Relaxed surfaces of CsPt2Te3 (P-3m1)

Miller indices refer to the conventional cell with roughly a = 8.0 Å, c = 7.2 Å. A slab's termination, or an adsorbate's site, needn't be the most stable one. Unless it was free, the lattice is the bulk crystal's, which may come from another functional.

A (0001) slab (4 Cs, 8 Pt and 12 Te atoms), relaxed in r2SCAN+rVV10:
24
Lattice="7.9498 0 0 -3.9749 6.8848 0 0 0 29.0454" pbc="T T F"
Cs 0 4.59 8.244
Te 2.032 1.173 9.55
Te 5.918 1.173 9.55
Te 3.975 4.538 9.55
Pt 0 0 10.875
Pt 3.975 0.001 10.871
Pt 1.989 3.442 10.871
Pt 5.961 3.442 10.871
Te 0 2.346 12.19
Te -1.943 5.712 12.19
Te 1.943 5.712 12.19
Cs 3.975 2.295 13.576
Cs 0 4.59 15.469
Te 2.032 1.173 16.855
Te 5.918 1.173 16.855
Te 3.975 4.539 16.855
Pt 0 0 18.17
Pt -1.986 3.443 18.175
Pt 1.986 3.443 18.175
Pt 0 6.884 18.175
Te 0 2.347 19.496
Te -1.943 5.712 19.496
Te 1.943 5.712 19.496
Cs 3.975 2.295 20.801
